Relaxed structures from a DFT study of a 4-layer stack of MoS2 in AbA BcB AbA BcB stacking; sites lettered from the bottom, anions in capitals

They can include metastable forms, forms that only their symmetry keeps from distorting, and reference structures, such as a clean host or a free molecule. Many lattices were held, and may come from another functional.

A free-standing sheet (4 Mo and 8 S atoms), relaxed in r2SCAN+rVV10:
12
Lattice="2.7463 -1.5856 0 2.7463 1.5856 0 0 0 37" pbc="T T F"
S 0 0 7.617
Mo 1.831 0 9.175
S 0 0 10.734
S 1.831 0 13.836
Mo 3.662 0 15.394
S 1.831 0 16.953
S 0 0 20.047
Mo 1.831 0 21.605
S 0 0 23.164
S 1.831 0 26.267
Mo 3.662 0 27.825
S 1.831 0 29.384

A free-standing sheet (4 Mo and 8 S atoms), relaxed in rev-vdW-DF2:
12
Lattice="2.7394 -1.5816 0 2.7394 1.5816 0 0 0 37" pbc="T T F"
S 0 0 7.686
Mo 1.826 0 9.256
S 0 0 10.829
S 1.826 0 13.847
Mo 3.653 0 15.419
S 1.826 0 16.991
S 0 0 20.009
Mo 1.826 0 21.581
S 0 0 23.153
S 1.826 0 26.172
Mo 3.653 0 27.744
S 1.826 0 29.315

A free-standing sheet (4 Mo and 8 S atoms), relaxed in LDA:
12
Lattice="2.7023 -1.5602 0 2.7023 1.5602 0 0 0 37" pbc="T T F"
S 0 0 7.928
Mo 1.802 0 9.484
S 0 0 11.043
S 1.802 0 13.934
Mo 3.603 0 15.492
S 1.802 0 17.051
S 0 0 19.948
Mo 1.802 0 21.507
S 0 0 23.065
S 1.802 0 25.958
Mo 3.603 0 27.516
S 1.802 0 29.074
